Relaxed surfaces of Ga4GeAs2Te (I-42m)

Miller indices refer to the conventional cell with roughly a = 5.8 Å, c = 11.6 Å. A slab's termination, or an adsorbate's site, needn't be the most stable one. Unless it was free, the lattice is the bulk crystal's, which may come from another functional.

A (110) slab (6 As, 12 Ga, 3 Ge and 3 Te atoms), relaxed in r2SCAN+rVV10 with the first 8 atoms held:
24
Lattice="7.0995 0 0 -2.3868 6.6863 0 0 0 24.6623" pbc="T T F"
Ga 3.597 2.469 11.22
As 3.55 0 11.397
As -1.193 3.343 11.397
Ga -1.146 5.812 11.574
Ge 0 0 13.442
Ga -0.164 2.401 13.442
Te 2.356 3.343 13.442
Ga 2.396 6.034 13.442
As -1.077 3.162 7.142
As 1.372 6.637 7.142
Ga -0.697 5.495 7.631
Ga 3.795 2.329 7.78
Te 7.097 0.002 9.322
Ga 0.004 2.697 9.322
Ga 2.174 5.776 9.322
Ge 2.32 3.369 9.35
Ga -1.187 5.841 15.375
As 3.523 0.023 15.462
As 5.875 3.361 15.462
Ga 3.552 2.5 15.832
Ga 0.445 2.525 17.021
Ga 2.485 5.418 17.021
Te -2.331 6.647 17.69
Ge 2.555 3.203 18.013

A (102) slab (10 As, 20 Ga, 5 Ge and 5 Te atoms), relaxed in r2SCAN+rVV10:
40
Lattice="5.7843 0 0 0 16.3868 0 0 0 22.7248" pbc="T T F"
Ge 0.216 12.43 6.8
Te 5.774 4.143 7.089
As 0.114 8.141 7.093
As 0.025 16.355 7.074
Ga 4.928 10.367 7.53
Ga 4.636 14.274 7.682
Ga 4.545 1.856 7.825
Ga 4.51 6.336 7.823
Ga 1.433 0.02 9.094
Ga 1.129 12.481 9.121
Te 2.797 10.289 9.223
Ge 2.718 2.056 9.338
Ga 1.211 8.107 9.325
As 2.767 14.344 9.282
Ga 1.397 4.07 9.424
As 2.733 6.152 9.426
Ga 4.358 6.199 11.319
As 5.678 12.329 11.317
Te 5.688 0.026 11.362
Ga 4.081 2.204 11.351
As 5.678 4.11 11.408
Ge 5.698 8.22 11.362
Ga 4.358 10.241 11.406
Ga 4.081 14.236 11.374
As 2.733 10.288 13.299
Ga 1.397 12.369 13.301
As 2.767 2.096 13.443
Ga 1.211 8.332 13.4
Ge 2.718 14.384 13.387
Te 2.797 6.15 13.502
Ga 1.433 0.033 13.631
Ga 1.129 3.958 13.604
Ga 4.51 10.103 14.902
Ga 4.545 14.584 14.9
Ga 4.636 2.165 15.043
Ga 4.928 6.073 15.195
As 0.114 8.298 15.632
Te 5.774 12.297 15.636
As 0.025 0.084 15.651
Ge 0.216 4.01 15.925

A (103) slab (16 As, 32 Ga, 8 Ge and 8 Te atoms), relaxed in r2SCAN+rVV10:
64
Lattice="5.7843 0 0 0 20.8762 0 0 0 27.1227" pbc="T T F"
Ge 5.232 20.399 7.174
As 5.749 3.909 7.73
As 3.211 14.325 7.713
Ga 4.581 1.755 8.062
Ga 2.355 12.12 8.42
Te 5.623 8.162 8.473
Te 3.104 18.677 8.559
Ga 4.496 5.703 8.782
Ga 1.954 16.114 8.763
Ga 1.089 20.557 9.083
Ga 4.047 10.299 9.182
As 0.126 11.968 9.513
As 2.662 1.57 9.564
Ga 1.392 3.67 9.726
Ga 4.717 14.128 9.656
Ge 2.657 5.652 10.325
Ge 0.094 16.154 10.337
Ga 1.331 7.661 10.722
Ga 4.448 18.08 10.809
As 2.796 9.614 11.198
As 5.739 20.097 11.225
Ga 4.092 1.067 11.557
Ga 1.315 11.522 11.634
Te 5.629 3.256 11.932
Te 2.993 13.683 11.865
Ga 4.014 5.395 12.355
Ga 1.39 15.789 12.368
As 5.643 7.231 12.706
As 2.93 17.682 12.739
Ga 4.354 9.291 13.077
Ga 1.546 19.724 13.06
Ge 2.802 0.823 13.561
Ge 5.694 11.259 13.562
Ga 1.462 2.791 14.046
Ga 4.438 13.234 14.063
As 2.751 4.851 14.416
As 0.038 15.277 14.383
Ga 1.122 6.688 14.768
Ga 4.282 17.17 14.755
Te 2.737 8.826 15.19
Te 0.101 19.275 15.258
Ga 4.207 0.561 15.489
Ga 1.2 11.015 15.566
As 5.688 2.468 15.925
As 2.847 12.861 15.898
Ga 1.556 14.878 16.314
Ga 4.224 4.421 16.4
Ge 5.549 6.43 16.798
Ge 2.986 16.804 16.786
Ga 4.284 8.412 17.397
Ga 1.825 18.83 17.467
As 3.018 0.115 17.609
As 5.554 10.512 17.558
Ga 1.155 1.783 17.941
Ga 3.981 12.401 18.04
Ga 1.603 6.379 18.34
Ga 4.846 16.845 18.359
Te 0.212 14.281 18.564
Te 2.731 3.92 18.65
Ga 5.247 20.839 18.703
Ga 1.689 10.327 19.061
As 2.857 8.174 19.393
As 0.319 18.634 19.409
Ge 2.34 12.559 19.949

A (101) slab (12 As, 24 Ga, 6 Ge and 6 Te atoms), relaxed in r2SCAN+rVV10 with the first 22 atoms held:
48
Lattice="7.0995 0 0 -2.3868 10.5651 0 0 0 29.7908" pbc="T T F"
Ga 0.164 4.814 11.578
Ga 2.52 10.097 11.578
Te 4.743 4.218 12.307
Te 0 9.5 12.307
Ga 1.146 1.209 13.036
Ga 3.503 6.492 13.036
As 5.937 0.519 13.601
As 1.193 5.801 13.601
Ga 4.703 2.515 14.39
Ga -0.04 7.798 14.39
Ge 2.387 2.102 14.895
Ge 4.743 7.385 14.895
Ga 1.146 4.102 15.401
Ga 3.503 9.384 15.401
As 5.937 3.686 16.19
As 1.193 8.968 16.19
Ga 2.551 0.583 16.754
Ga 4.907 5.865 16.754
Te 2.387 5.269 17.484
Te -2.356 10.552 17.484
Ga 5.89 2.26 18.213
Ga 1.146 7.543 18.213
Te 2.382 8.356 6.899
As 3.268 4.609 8.232
As -1.261 9.903 8.239
Ga 1.154 10.116 8.293
Ga 5.428 5.355 8.595
Ga 2.387 6.832 8.984
Ga 0.087 1.126 9.451
Ge 4.786 1.092 9.66
Ge 0.101 6.411 9.753
Ga 3.499 3.081 10.185
Ga -1.327 8.385 10.176
As 1.213 2.646 11.013
As 3.49 7.892 10.993
As 3.571 1.589 18.786
As -1.143 6.798 18.787
Ga 4.767 8.796 19.568
Ga 2.389 3.612 19.656
Ge -0.047 3.371 20.037
Ge 2.442 8.395 20.151
Ga 0.939 10.263 20.327
Ga 5.758 5.315 20.815
Ga 0.392 1.32 21.083
As -1.111 9.771 21.547
As 3.557 4.549 21.578
Ga 2.08 6.459 21.571
Te -0.11 6.324 22.872
